Relaxed structures from a DFT study of the reaction Si-C + H2O → Si-OH + H-C of one molecule with one Si-C bond in amorphous silicon oxycarbide with 9% C and no H (modelled as Si42C10O64)

They can include metastable forms, forms that only their symmetry keeps from distorting, and reference structures, such as a clean host or a free molecule. Many lattices were held, and may come from another functional. Learned potentials proposed many of the starting structures, and made any amorphous part.

A cell of the film with the gas or its products, at a minimum along the reaction's path (10 C, 2 H, 65 O and 42 Si atoms), relaxed in r2SCAN+rVV10:
119
Lattice="11.4653 -0.0098 0.0348 -0.0104 11.7536 -0.1837 0.0364 -0.1831 11.8966" pbc="T T T"
Si 0.835 6.265 -0.033
O 1.035 7.88 -0.032
Si 11.249 8.905 -0.028
Si 8.097 8.582 0.14
H 11.007 0.157 0.28
O 3.279 0.502 0.332
O 10.407 0.933 0.308
Si 5.289 9.451 0.282
Si 2.513 3.956 0.357
Si 5.521 3.929 0.629
O 9.212 5.394 0.553
O 0.203 10.327 0.609
O 1.093 3.33 0.838
Si 8.672 3.916 0.966
C 9.766 8.243 0.975
O 3.896 9.212 1.13
C 6.893 9.479 1.24
C 3.848 3.909 1.627
Si 9.947 6.443 1.557
C 7.794 1.121 1.673
C 0.237 5.875 1.692
C 6.984 4.043 1.8
Si 3.137 0.124 1.92
Si 0.126 3.947 2.011
O 4.087 6.761 1.968
Si 7.491 11.152 2.033
C 9.925 3.19 2.1
Si 9.882 1.285 2.245
Si 0.441 10.778 2.164
O 9.101 10.79 2.177
O 4.593 11.4 2.22
O 2.043 10.82 2.308
O 11.351 0.501 2.439
Si 3.72 8.271 2.445
O 6.77 6.829 2.505
Si 9.607 9.277 2.553
O 2.811 1.49 2.668
Si 6.914 2.423 2.752
Si 3.858 5.379 2.786
Si 6.835 8.424 2.75
O 2.116 8.083 2.887
O 9.317 6.193 3.049
Si 3.854 2.65 3.056
Si 6.701 5.333 3.15
O 11.113 9.639 3.118
O 5.378 2.1 3.22
Si 1.191 6.693 3.156
O 8.348 8.712 3.445
O 0.8 3.55 3.455
O 6.749 11.236 3.526
O 5.184 5 3.623
C 5.216 8.929 3.567
Si 5.182 10.762 3.585
Si 9.386 3.053 3.905
O 9.787 1.478 3.973
C 2.457 5.659 4.006
O 7.757 2.881 4.078
O 11.471 6.703 4.344
O 3.2 3.128 4.493
Si 10.04 5.94 4.498
Si 1.84 4.038 4.595
O 7.388 5.402 4.622
O 9.974 4.315 4.774
O 4.172 11.212 4.779
O 4.55 6.971 5.159
Si 5.467 8.258 5.267
Si 3.041 6.586 5.489
O 9.308 6.665 5.737
O 6.928 7.753 5.738
Si 7.719 6.345 5.885
O 2.101 7.883 5.909
O 1.092 4.102 6.054
Si 4.11 10.636 6.297
O 4.96 9.264 6.409
O 3.348 5.753 6.86
O 2.64 10.28 6.878
Si 1.95 8.845 7.241
O 4.956 -0.041 7.297
O 7.452 5.565 7.26
Si 0.853 4.475 7.622
O 0.444 9.183 7.753
O 1.221 6.019 8.057
O 10.793 4.574 8.216
Si 2.796 6.367 8.264
O 2.814 7.991 8.383
O 1.851 3.503 8.476
O 9.443 10.07 8.641
Si 5.721 0.033 8.688
O 6.554 1.411 8.722
O 10.283 7.348 8.663
Si 10.648 8.926 8.802
O 6.8 10.606 8.797
O 4.517 3.066 8.851
Si 7.419 5.32 8.852
O 6.96 3.848 9.287
Si 10.392 5.816 9.258
Si 3.177 3.775 9.38
O 3.417 5.412 9.406
O 6.33 6.372 9.436
Si 5.931 2.656 9.555
O 8.847 5.497 9.574
Si 8.191 10.515 9.642
O 4.479 0.174 9.747
O 11.077 9.152 10.34
O 11.33 5.759 10.619
O 8.24 0.18 10.737
O 8.22 9.278 10.679
O 2.982 3.099 10.845
Si 6.059 6.576 11.017
O 5.22 7.967 11.174
Si 4.687 0.426 11.338
C 5.809 2.043 11.392
H 9.818 0.656 11.458
O 5.421 10.748 11.508
O 8.523 2.737 11.556
O 5.512 5.136 11.601
O 7.48 6.956 11.704
Si 7.588 1.39 11.761
O 2.284 5.325 11.781

A cell of the film with the gas or its products, at a minimum along the reaction's path (10 C, 2 H, 65 O and 42 Si atoms), relaxed in r2SCAN+rVV10:
119
Lattice="11.4653 -0.0098 0.0348 -0.0104 11.7536 -0.1837 0.0364 -0.1831 11.8966" pbc="T T T"
Si 11.232 8.853 -0.069
Si 0.823 6.234 -0.045
O 1.03 7.839 -0.022
Si 8.087 8.565 0.136
O 3.292 0.558 0.314
Si 5.266 9.433 0.277
Si 2.511 3.93 0.357
O 9.212 5.388 0.549
O 0.183 10.283 0.486
Si 5.528 3.906 0.619
O 1.08 3.3 0.839
Si 8.66 3.922 0.971
C 9.752 8.224 0.975
O 3.873 9.198 1.125
C 6.872 9.465 1.235
C 3.85 3.896 1.62
Si 9.94 6.437 1.556
C 7.838 1.116 1.688
C 0.228 5.85 1.69
C 6.98 4.041 1.806
Si 3.099 0.156 1.887
Si 0.117 3.933 2.021
O 4.076 6.748 1.963
Si 0.346 10.828 1.984
Si 7.457 11.133 2.025
O 11.175 0.54 2.133
C 9.898 3.199 2.129
O 9.046 10.771 2.215
O 1.933 10.915 2.215
O 4.524 11.384 2.222
Si 9.772 1.325 2.369
Si 3.707 8.258 2.439
O 6.75 6.823 2.508
Si 9.592 9.27 2.544
O 2.799 1.513 2.665
Si 6.922 2.43 2.757
Si 3.85 5.367 2.778
Si 6.823 8.418 2.752
O 2.108 8.079 2.884
O 9.306 6.177 3.047
O 11.097 9.719 3.042
Si 3.864 2.649 3.054
Si 1.187 6.69 3.146
O 5.387 2.084 3.206
Si 6.689 5.332 3.153
O 8.341 8.686 3.445
O 0.795 3.523 3.458
O 6.696 11.248 3.504
O 5.174 4.981 3.619
C 5.197 8.922 3.563
Si 5.134 10.755 3.58
Si 9.39 3.099 3.953
C 2.443 5.645 3.999
O 9.84 1.52 4.054
O 7.765 2.869 4.094
O 11.461 6.737 4.328
O 3.213 3.125 4.493
Si 10.035 5.976 4.497
Si 1.842 4.019 4.592
O 7.379 5.396 4.626
O 9.984 4.352 4.808
O 4.139 11.197 4.787
O 4.547 6.947 5.144
Si 5.445 8.247 5.261
Si 3.037 6.57 5.482
O 9.291 6.7 5.725
O 6.909 7.751 5.734
Si 7.709 6.352 5.884
O 2.106 7.87 5.897
O 1.094 4.063 6.05
Si 4.093 10.621 6.307
O 4.928 9.24 6.408
O 3.343 5.736 6.853
O 2.627 10.266 6.898
Si 1.936 8.824 7.234
O 4.963 -0.067 7.296
O 7.462 5.566 7.259
Si 0.854 4.427 7.62
O 0.419 9.143 7.708
O 1.21 5.973 8.048
O 10.794 4.509 8.219
Si 2.781 6.338 8.259
O 2.787 7.961 8.38
O 1.86 3.461 8.47
O 10.259 7.276 8.555
O 9.432 10.016 8.622
Si 5.745 0.012 8.68
O 6.571 1.397 8.706
Si 10.619 8.857 8.747
O 6.817 10.582 8.781
O 4.528 3.041 8.869
Si 7.422 5.307 8.85
Si 10.39 5.782 9.228
O 6.966 3.832 9.271
Si 3.18 3.744 9.38
O 3.407 5.384 9.4
O 6.331 6.357 9.435
Si 5.953 2.632 9.557
O 8.85 5.466 9.577
Si 8.206 10.494 9.644
O 4.509 0.17 9.744
O 11.052 8.967 10.282
O 11.325 5.735 10.598
O 8.206 0.136 10.742
O 8.209 9.245 10.671
H 10.489 1.809 10.797
O 2.968 3.066 10.845
Si 6.05 6.558 11.015
O 5.203 7.945 11.172
Si 4.712 0.428 11.333
O 10.856 1.085 11.324
C 5.855 2.025 11.399
O 5.397 10.733 11.519
H 0.224 1.442 11.641
O 8.546 2.75 11.554
O 5.51 5.113 11.593
Si 7.673 1.357 11.743
O 7.463 6.936 11.714
O 2.272 5.291 11.777

A cell of the film with the gas or its products, at a minimum along the reaction's path (10 C, 2 H, 65 O and 42 Si atoms), relaxed in r2SCAN+rVV10:
119
Lattice="11.4653 -0.0098 0.0348 -0.0104 11.7536 -0.1837 0.0364 -0.1831 11.8966" pbc="T T T"
Si 0.859 6.317 -0.063
O 1.049 7.931 -0.083
Si 11.257 8.956 -0.046
Si 8.106 8.578 0.09
Si 5.311 9.428 0.223
O 3.306 0.468 0.294
Si 2.526 3.989 0.327
H 10.616 0.112 0.565
Si 5.533 3.901 0.592
O 9.22 5.372 0.556
O 0.215 10.348 0.66
O 10.273 0.981 0.832
O 1.089 3.398 0.816
C 9.77 8.268 0.937
Si 8.695 3.878 0.959
O 3.934 9.177 1.077
C 6.895 9.442 1.202
Si 9.943 6.467 1.528
C 7.434 1.05 1.555
C 3.851 3.893 1.608
H 8.519 1.158 1.664
C 0.254 5.954 1.664
C 6.995 4.004 1.805
Si 3.209 0.066 1.877
O 4.09 6.747 1.94
Si 0.153 4.081 1.98
Si 7.452 11.092 2.007
C 10 3.256 2.12
Si 0.605 10.666 2.213
O 9.074 10.82 2.187
O 4.685 11.396 2.167
O 2.219 10.65 2.259
Si 10.58 1.45 2.382
Si 3.74 8.265 2.407
O 6.787 6.798 2.484
Si 9.606 9.313 2.521
O 2.846 1.422 2.635
O 0.342 0.457 2.694
Si 6.85 2.389 2.74
Si 6.848 8.396 2.715
Si 3.863 5.371 2.765
O 2.135 8.089 2.865
Si 3.823 2.628 3.044
O 9.337 6.205 3.027
Si 6.7 5.31 3.13
Si 1.202 6.718 3.147
O 11.129 9.604 3.113
O 5.345 2.129 3.303
O 0.809 3.601 3.413
O 8.358 8.696 3.404
C 5.226 8.905 3.527
O 6.773 11.184 3.534
O 5.183 5.001 3.611
Si 5.2 10.736 3.557
Si 9.427 3.069 3.881
O 10.087 1.57 3.988
O 7.835 2.7 4.014
C 2.462 5.668 3.984
O 0.019 6.712 4.302
O 3.152 3.107 4.471
Si 10.046 5.955 4.48
Si 1.832 4.061 4.582
O 7.407 5.339 4.597
O 4.157 11.188 4.719
O 9.959 4.332 4.777
O 4.545 6.967 5.145
Si 5.469 8.247 5.231
Si 3.036 6.591 5.47
O 9.301 6.676 5.71
O 6.924 7.717 5.687
Si 7.72 6.316 5.85
O 2.092 7.884 5.885
O 1.068 4.129 6.029
Si 4.103 10.63 6.245
O 4.967 9.266 6.364
O 3.336 5.753 6.84
O 2.635 10.28 6.832
O 4.943 -0.035 7.23
O 7.465 5.542 7.228
Si 1.945 8.851 7.216
Si 0.841 4.502 7.601
O 0.445 9.19 7.74
O 1.215 6.043 8.038
O 10.786 4.603 8.199
Si 2.793 6.382 8.242
O 1.836 3.524 8.446
O 2.822 8.005 8.352
Si 5.717 0.021 8.62
O 6.527 1.412 8.649
O 9.434 10.073 8.601
O 10.287 7.375 8.692
O 6.796 10.592 8.71
O 4.495 3.09 8.784
Si 7.431 5.299 8.821
Si 10.649 8.958 8.798
O 6.967 3.826 9.239
Si 3.166 3.792 9.343
Si 10.392 5.835 9.254
O 3.408 5.429 9.386
O 6.336 6.343 9.401
Si 5.905 2.656 9.484
O 8.849 5.493 9.558
Si 8.171 10.514 9.593
O 4.476 0.147 9.685
O 11.079 9.231 10.333
O 11.34 5.774 10.613
O 8.195 9.261 10.62
O 8.168 0.152 10.68
O 2.972 3.128 10.812
Si 6.082 6.555 10.983
O 5.242 7.944 11.118
Si 4.695 0.401 11.273
C 5.78 2.051 11.299
O 5.43 10.72 11.44
Si 7.545 1.36 11.648
O 8.504 2.7 11.574
O 5.539 5.12 11.586
O 7.503 6.939 11.669
O 2.307 5.367 11.774

A cell of the film after the reaction (10 C, 2 H, 65 O and 42 Si atoms), relaxed in r2SCAN+rVV10:
119
Lattice="11.4653 -0.0098 0.0348 -0.0104 11.7536 -0.1837 0.0364 -0.1831 11.8966" pbc="T T T"
Si 0.852 6.315 -0.053
O 1.042 7.932 -0.058
Si 11.238 8.942 -0.058
Si 8.098 8.589 0.105
Si 5.305 9.441 0.238
O 3.323 0.523 0.304
Si 2.523 3.981 0.335
H 10.264 0.08 0.543
Si 5.536 3.897 0.59
O 9.208 5.389 0.565
O 0.149 10.37 0.596
O 9.916 0.938 0.833
O 1.085 3.387 0.823
Si 8.681 3.898 0.972
C 9.762 8.275 0.953
O 3.928 9.182 1.091
C 6.896 9.46 1.221
H 6.079 0.847 1.438
C 7.164 1.003 1.534
Si 9.938 6.472 1.541
C 3.852 3.888 1.616
C 0.246 5.946 1.672
C 6.989 4.008 1.817
Si 3.182 0.095 1.877
O 4.084 6.745 1.937
Si 0.149 4.065 1.989
Si 7.466 11.105 2.048
C 9.981 3.258 2.119
Si 0.553 10.73 2.131
O 2.158 10.691 2.205
O 9.072 10.847 2.243
O 4.632 11.379 2.197
Si 10.419 1.435 2.317
Si 3.735 8.26 2.412
O 0.278 0.539 2.5
O 6.79 6.806 2.49
Si 9.607 9.327 2.534
O 2.841 1.435 2.669
Si 6.847 8.403 2.727
Si 6.856 2.408 2.776
Si 3.859 5.371 2.764
O 2.132 8.094 2.871
O 9.333 6.198 3.039
Si 3.825 2.638 3.073
Si 6.698 5.32 3.139
O 11.133 9.666 3.087
Si 1.201 6.722 3.15
O 5.349 2.159 3.357
O 0.798 3.605 3.428
O 8.361 8.704 3.415
C 5.218 8.894 3.541
O 5.18 5.015 3.616
Si 5.174 10.724 3.575
O 6.743 11.187 3.557
Si 9.43 3.064 3.889
O 10.022 1.53 3.951
O 7.834 2.727 4.044
C 2.463 5.673 3.988
O 0.017 6.719 4.305
O 3.146 3.121 4.493
Si 10.05 5.95 4.488
Si 1.824 4.069 4.592
O 7.402 5.351 4.607
O 4.125 11.168 4.733
O 9.966 4.324 4.784
O 4.56 6.95 5.186
Si 5.468 8.244 5.247
Si 3.041 6.587 5.479
O 9.307 6.673 5.717
O 6.936 7.735 5.691
Si 7.723 6.329 5.857
O 2.101 7.885 5.888
O 1.058 4.133 6.039
Si 4.094 10.622 6.262
O 4.963 9.261 6.379
O 3.313 5.739 6.848
O 2.632 10.276 6.863
O 4.946 -0.035 7.226
O 7.466 5.566 7.238
Si 1.939 8.844 7.223
Si 0.836 4.491 7.614
O 0.432 9.175 7.724
O 1.201 6.034 8.056
O 10.781 4.581 8.216
Si 2.781 6.373 8.252
O 2.81 7.995 8.363
O 1.837 3.515 8.453
Si 5.721 0.028 8.615
O 6.533 1.417 8.635
O 10.268 7.349 8.65
O 9.422 10.052 8.592
O 6.791 10.593 8.714
O 4.499 3.09 8.784
Si 7.43 5.311 8.828
Si 10.632 8.93 8.774
O 6.97 3.833 9.223
Si 3.17 3.786 9.348
Si 10.387 5.827 9.255
O 3.405 5.424 9.394
O 6.333 6.352 9.414
Si 5.916 2.66 9.479
O 8.845 5.493 9.574
Si 8.17 10.51 9.59
O 4.476 0.157 9.677
O 11.063 9.168 10.31
O 11.332 5.789 10.617
O 8.193 9.271 10.635
O 8.185 0.155 10.666
O 2.977 3.124 10.819
Si 6.079 6.563 10.996
O 5.241 7.953 11.136
Si 4.702 0.423 11.26
C 5.807 2.062 11.282
O 5.408 10.726 11.442
O 8.511 2.723 11.585
O 5.541 5.126 11.598
Si 7.602 1.353 11.669
O 7.499 6.95 11.68
O 2.297 5.359 11.781

A cell of the film after the reaction (10 C, 2 H, 65 O and 42 Si atoms), relaxed in r2SCAN+rVV10:
119
Lattice="11.5211 0.0333 0.2848 0.0338 11.5168 0.5109 0.2905 0.5199 11.7174" pbc="T T T"
O 0.234 8.892 0.527
Si 10.941 0.762 0.656
Si 8.018 7.547 0.731
C 4.274 5.425 0.801
O 4.741 2.575 0.944
O 6.907 4.46 0.929
O 9.59 1.35 1.362
O 0.124 6.549 1.429
Si 0.372 3.368 1.541
O 1.62 4.449 1.463
O 6.698 6.976 1.482
Si 5.931 5.583 1.642
O 2.614 1.254 1.657
Si 10.215 5.819 1.802
O 8.641 8.594 1.818
O 10.507 4.248 2.029
Si 0.465 9.337 2.072
Si 3.884 2.105 2.213
Si 2.957 5.121 2.159
C 0.166 11.168 2.237
O 7.293 1.334 2.373
Si 1.391 0.68 2.589
O 1.927 8.887 2.602
Si 8.82 1.05 2.73
O 4.761 1.075 3.11
C 0.687 2.351 3.132
O 9.365 6.373 3.056
O 2.675 6.471 3.069
C 3.54 3.67 3.221
O 5.704 5.428 3.244
Si 9.157 7.985 3.251
Si 6.238 1.515 3.569
C 10.729 8.759 3.712
O 9.01 11.011 3.711
Si 2.472 7.939 3.802
O 6.266 3.062 3.944
Si 10.532 10.548 3.934
O 9.465 1.814 4.013
Si 2.032 3.238 4.147
Si 5.12 4.168 4.09
O 2.121 11.227 4.228
O 3.904 8.569 4.31
O 8.097 8.066 4.451
Si 10.819 2.407 4.666
O 1.346 4.622 4.683
O 6.796 0.708 4.811
O 10.376 3.904 5.139
O 2.47 2.238 5.364
Si 11.172 8.048 5.405
C 1.415 8.439 5.381
Si 1.322 10.357 5.366
O 11.272 10.878 5.353
O 10.963 6.438 5.49
O 5.082 4.422 5.687
Si 11.454 4.936 5.738
O 3.564 6.505 5.739
O 5.885 7.652 5.753
Si 4.322 7.97 5.76
Si 7.363 8.247 5.854
O 11.483 1.742 6.037
O 7.256 9.819 6.137
Si 1.471 1.373 6.309
O 4.907 10.962 6.493
Si 6.514 11.191 6.477
Si 4.165 5.297 6.655
O 10.308 8.661 6.673
C 1.879 11.078 6.933
O 0.247 4.563 7.007
O 8.093 7.543 7.121
O 2.963 4.406 7.23
Si 1.859 8.047 7.235
C 3.668 8.644 7.42
Si 3.656 10.58 7.453
O 4.984 6.059 7.834
O 1.642 6.548 7.84
O 7.169 11.775 7.824
O 1.76 1.753 7.867
Si 1.561 4.915 7.882
Si 9.281 8.344 7.909
O 0.846 8.935 8.21
Si 0.855 10.537 8.419
Si 4.627 7.479 8.573
O 8.686 9.704 8.574
O 3.9 11.576 8.767
Si 2.556 0.772 8.933
O 10.99 11.402 8.917
O 9.921 7.437 9.076
O 6.028 8.13 9.092
Si 7.803 10.981 9.081
O 1.463 4.13 9.272
H 7.199 5.923 9.309
O 8.685 0.459 9.445
O 10.476 2.43 9.48
Si 10.255 0.81 9.573
O 1.687 10.962 9.764
O 3.818 6.994 9.891
O 6.49 10.542 9.95
O 10.66 5.105 10.108
O 7.77 5.799 10.081
O 2.666 1.738 10.199
Si 10.449 6.693 10.416
Si 6.307 9.019 10.441
Si 1.964 3.2 10.505
O 0.392 7.335 10.492
O 5.967 4.082 10.571
Si 10.415 3.592 10.653
O 3.252 4.049 10.985
O 8.809 3.614 11.112
Si 7.463 4.535 11.077
O 7.754 8.738 11.099
O 5.076 8.665 11.444
Si 4.038 7.383 11.456
C 0.416 2.974 11.582
Si 4.705 4.283 11.601
O 10.855 11.94 11.559
Si 0.993 7.897 11.873
O 2.588 7.868 11.94
H 8.894 5.896 12.02
C 9.537 6.769 12.018

A cell of the film with the gas or its products, at a minimum along the reaction's path (10 C, 2 H, 65 O and 42 Si atoms), relaxed in r2SCAN+rVV10:
119
Lattice="11.4653 -0.0098 0.0348 -0.0104 11.7536 -0.1837 0.0364 -0.1831 11.8966" pbc="T T T"
Si 0.919 6.233 -0.092
O 1.124 7.843 -0.039
Si 8.168 8.547 0.079
O 3.412 0.581 0.248
Si 5.353 9.427 0.219
Si 2.6 3.921 0.302
O 0.195 10.299 0.368
O 9.307 5.377 0.497
Si 5.622 3.901 0.571
O 1.175 3.3 0.795
Si 8.762 3.912 0.928
C 9.832 8.204 0.915
O 3.962 9.193 1.069
C 6.959 9.457 1.178
Si 10.034 6.422 1.507
C 3.943 3.892 1.569
C 0.321 5.844 1.641
C 7.924 1.111 1.652
Si 3.187 0.169 1.812
C 7.076 4.035 1.756
O 4.164 6.744 1.907
Si 0.409 10.854 1.855
O 11.208 0.554 1.996
Si 0.217 3.925 1.973
Si 7.531 11.126 1.978
C 9.988 3.201 2.1
O 1.992 10.929 2.062
O 9.12 10.761 2.17
O 4.591 11.372 2.179
Si 9.833 1.335 2.345
Si 3.795 8.255 2.384
O 6.843 6.817 2.452
Si 9.661 9.255 2.461
O 2.885 1.511 2.613
Si 7.01 2.43 2.713
Si 3.942 5.364 2.727
Si 6.904 8.411 2.697
O 2.196 8.082 2.829
O 11.18 9.723 2.927
Si 3.952 2.646 3.002
O 9.403 6.168 2.999
Si 6.784 5.329 3.101
Si 1.282 6.689 3.094
O 5.476 2.08 3.157
O 0.891 3.529 3.417
O 8.429 8.675 3.386
C 5.28 8.912 3.51
Si 5.203 10.746 3.538
O 6.768 11.237 3.453
O 5.269 4.983 3.566
Si 9.485 3.104 3.92
O 9.943 1.517 4.025
C 2.541 5.654 3.955
O 7.861 2.858 4.051
O 0.091 6.759 4.242
O 3.309 3.127 4.442
Si 10.135 5.977 4.449
Si 1.941 4.024 4.549
O 7.478 5.389 4.572
H 0.307 10.175 4.576
O 10.083 4.354 4.773
O 4.226 11.185 4.756
O 4.662 6.937 5.122
Si 5.55 8.246 5.21
O 0.909 10.634 5.181
Si 3.139 6.588 5.438
O 9.39 6.702 5.672
O 7.022 7.753 5.663
H 0.35 11.197 5.733
Si 7.808 6.35 5.828
O 2.244 7.915 5.848
O 1.189 4.055 6.005
Si 4.235 10.634 6.288
O 5.075 9.253 6.357
O 3.414 5.731 6.799
O 2.839 10.285 7.015
O 5.151 -0.039 7.215
O 7.558 5.568 7.205
Si 2.063 8.863 7.191
Si 0.957 4.413 7.578
O 0.544 9.161 7.684
O 1.3 5.959 8.014
O 10.894 4.492 8.172
Si 2.871 6.336 8.212
O 2.88 7.951 8.337
O 1.976 3.449 8.415
O 10.368 7.261 8.447
Si 5.888 0.032 8.622
O 9.558 10.016 8.577
O 6.719 1.412 8.672
Si 10.731 8.833 8.679
O 6.95 10.598 8.739
O 4.649 3.041 8.822
Si 7.528 5.321 8.799
O 7.084 3.847 9.238
Si 10.499 5.782 9.162
Si 3.294 3.74 9.328
O 3.513 5.379 9.343
O 6.424 6.36 9.379
Si 6.075 2.642 9.512
O 8.955 5.496 9.521
Si 8.331 10.486 9.603
O 4.64 0.178 9.673
O 11.133 8.893 10.221
O 11.421 5.763 10.544
O 8.31 9.224 10.612
O 8.369 0.116 10.727
O 3.084 3.067 10.794
Si 6.132 6.55 10.957
O 5.29 7.939 11.115
Si 4.828 0.431 11.266
C 5.973 2.021 11.347
O 8.693 2.715 11.528
O 5.598 5.103 11.537
O 5.494 10.727 11.461
Si 7.786 1.35 11.699
O 2.363 5.286 11.721
O 7.544 6.921 11.664
Si 11.342 8.642 11.769

A cell of the film with the gas or its products, at a minimum along the reaction's path (10 C, 2 H, 65 O and 42 Si atoms), relaxed in r2SCAN+rVV10:
119
Lattice="11.4653 -0.0098 0.0348 -0.0104 11.7536 -0.1837 0.0364 -0.1831 11.8966" pbc="T T T"
Si 8.131 8.643 0.176
Si 2.554 3.931 0.319
Si 5.295 9.479 0.37
O 0.451 10.176 0.448
O 3.42 0.64 0.472
O 9.155 5.425 0.475
Si 5.574 3.981 0.631
O 1.16 3.246 0.81
Si 8.684 3.947 0.938
C 9.833 8.26 0.969
O 3.766 9.353 1.013
C 6.93 9.497 1.342
Si 9.907 6.421 1.507
C 7.879 1.156 1.623
C 3.888 4.014 1.6
C 0.148 5.736 1.554
O 11.143 0.573 1.774
C 7.023 4.09 1.818
Si 0.429 10.94 1.849
Si 0.143 3.88 1.932
Si 3.244 0.226 2.037
O 3.977 7.042 1.988
Si 7.518 11.203 2.02
C 9.927 3.183 2.068
Si 3.092 8.406 2.137
O 1.521 7.979 2.212
O 9.11 10.811 2.167
Si 9.78 1.319 2.256
O 1.961 11.09 2.26
O 4.608 11.312 2.379
O 6.872 6.924 2.527
Si 9.771 9.353 2.512
Si 6.984 2.466 2.741
Si 3.841 5.572 2.69
O 2.942 1.586 2.804
Si 7.133 8.48 2.889
O 9.258 6.074 2.99
Si 1.013 6.6 2.954
O 11.212 9.928 3.009
Si 3.943 2.806 3.073
Si 6.737 5.422 3.135
O 5.447 2.198 3.217
O 0.86 3.605 3.395
O 5.174 5.228 3.526
H 5.074 8.503 3.494
O 8.674 8.679 3.503
O 6.843 11.505 3.508
O 3.198 9.108 3.618
Si 5.362 10.832 3.743
O 9.957 1.462 3.935
Si 9.474 3.043 3.893
C 2.419 5.831 3.891
H 2.344 9.443 3.924
C 5.858 9.091 3.966
O 7.86 2.826 4.075
O 11.374 6.717 4.202
O 3.295 3.353 4.482
Si 1.881 4.172 4.527
Si 9.986 5.914 4.452
O 7.34 5.401 4.651
O 10.022 4.297 4.767
O 4.339 11.265 4.918
O 4.543 7.205 5.156
Si 3.028 6.762 5.385
Si 5.636 8.302 5.57
O 9.294 6.591 5.737
O 1.988 7.955 5.855
O 1.122 4.161 5.971
Si 7.732 6.205 5.996
O 6.934 7.59 6.193
Si 4.143 10.657 6.406
O 3.308 5.851 6.728
O 5.006 9.306 6.656
O 2.622 10.299 6.845
Si 1.899 8.882 7.212
O 7.517 5.291 7.291
O 4.871 0.028 7.444
Si 0.868 4.465 7.547
O 0.392 9.21 7.709
O 1.211 5.998 8.022
O 10.786 4.534 8.078
Si 2.782 6.381 8.174
O 2.769 8.004 8.325
O 1.879 3.494 8.395
O 10.304 7.292 8.608
O 9.37 10.009 8.572
Si 10.594 8.893 8.742
Si 5.724 0.046 8.778
O 6.579 1.415 8.776
O 4.55 3.059 8.831
O 6.789 10.605 8.834
Si 7.44 5.268 8.9
Si 10.408 5.743 9.164
Si 3.196 3.775 9.317
O 3.436 5.415 9.296
O 6.95 3.853 9.44
O 6.395 6.398 9.437
Si 5.931 2.648 9.604
O 8.883 5.457 9.564
Si 8.207 10.532 9.641
O 4.524 0.186 9.879
O 10.975 9.142 10.277
O 11.333 5.52 10.505
O 8.288 0.197 10.702
O 8.227 9.342 10.728
O 3.015 3.106 10.791
Si 6.118 6.633 11.021
O 5.264 8.01 11.234
Si 4.794 0.477 11.446
C 5.882 2.077 11.435
O 8.606 2.775 11.525
O 5.566 5.207 11.631
O 1.01 7.544 11.553
O 5.516 10.798 11.645
Si 7.714 1.407 11.698
Si 0.82 5.952 11.735
O 7.532 7.02 11.706
O 2.284 5.29 11.75
Si 11.322 8.655 11.754

A cell of the film after the reaction (10 C, 2 H, 65 O and 42 Si atoms), relaxed in r2SCAN+rVV10:
119
Lattice="11.4653 -0.0098 0.0348 -0.0104 11.7536 -0.1837 0.0364 -0.1831 11.8966" pbc="T T T"
Si 8.11 8.634 0.225
Si 2.536 3.94 0.291
Si 5.296 9.47 0.344
O 3.419 0.596 0.448
O 0.378 10.229 0.42
O 9.179 5.427 0.458
Si 5.56 3.977 0.613
O 1.129 3.278 0.779
Si 8.675 3.963 0.929
O 3.745 9.319 0.911
C 9.826 8.266 0.963
C 6.885 9.483 1.402
Si 9.907 6.432 1.5
C 7.897 1.164 1.605
C 3.864 3.995 1.568
C 0.157 5.775 1.563
O 11.14 0.583 1.821
C 7.008 4.107 1.805
Si 0.133 3.91 1.922
O 3.982 6.981 1.909
Si 0.412 10.935 1.854
Si 3.235 0.19 2.014
Si 7.482 11.226 2.027
C 9.917 3.211 2.067
Si 3.171 8.376 2.094
O 9.061 10.8 2.234
O 1.958 11.042 2.249
Si 9.78 1.351 2.267
O 1.591 8.031 2.315
O 4.576 11.253 2.38
Si 9.758 9.345 2.509
O 6.75 6.955 2.645
Si 6.973 2.465 2.721
Si 3.821 5.543 2.666
O 2.928 1.557 2.767
Si 3.921 2.789 3.033
O 9.224 6.071 2.966
Si 1.014 6.639 2.978
Si 7.107 8.492 2.975
O 11.198 9.918 2.999
O 5.427 2.195 3.166
Si 6.688 5.41 3.159
O 0.848 3.61 3.376
O 6.739 11.638 3.448
O 5.13 5.143 3.519
O 8.705 8.601 3.482
O 3.512 9.119 3.512
H 2.776 9.685 3.79
Si 5.322 10.827 3.776
O 9.94 1.501 3.947
Si 9.452 3.079 3.892
C 2.41 5.827 3.884
O 7.837 2.842 4.059
O 11.343 6.746 4.202
C 6.248 9.327 4.333
O 3.274 3.326 4.446
Si 9.943 5.954 4.439
Si 1.876 4.166 4.504
O 7.293 5.367 4.673
O 9.992 4.336 4.769
H 7.103 9.823 4.821
O 4.56 7.259 4.901
O 4.229 11.218 4.919
Si 3.076 6.81 5.322
Si 5.595 8.26 5.604
O 9.214 6.64 5.702
O 2.049 8.012 5.805
O 1.129 4.132 5.949
Si 7.688 6.154 6.027
O 6.775 7.442 6.34
Si 4.076 10.607 6.421
O 3.45 5.98 6.694
O 4.799 9.173 6.673
O 2.548 10.351 6.898
Si 1.868 8.892 7.19
O 7.607 5.2 7.31
O 4.93 -0.071 7.41
Si 0.884 4.456 7.518
O 0.337 9.171 7.647
O 1.256 5.996 7.906
O 10.818 4.528 8.092
Si 2.809 6.411 8.128
O 2.706 8.023 8.334
O 1.896 3.493 8.367
O 10.268 7.257 8.566
O 9.352 9.973 8.595
Si 10.575 8.854 8.716
Si 5.731 0.005 8.772
O 6.564 1.385 8.756
O 4.558 3.059 8.819
Si 7.482 5.218 8.916
O 6.79 10.569 8.858
Si 10.416 5.732 9.168
Si 3.204 3.787 9.293
O 3.438 5.427 9.252
O 6.964 3.813 9.45
O 6.454 6.372 9.436
Si 5.929 2.621 9.593
O 8.913 5.399 9.607
Si 8.205 10.515 9.668
O 4.52 0.159 9.86
O 11.001 9.067 10.242
O 11.376 5.597 10.492
O 8.298 0.201 10.689
O 3.002 3.118 10.764
O 8.218 9.357 10.791
Si 6.134 6.62 11.01
O 5.304 8.016 11.183
Si 4.797 0.457 11.429
C 5.879 2.059 11.423
O 8.601 2.787 11.518
O 5.553 5.197 11.602
O 1.045 7.591 11.637
O 5.545 10.795 11.637
Si 7.722 1.41 11.688
O 2.291 5.307 11.733
Si 0.842 5.995 11.749
O 7.519 7.004 11.76
Si 11.313 8.667 11.752
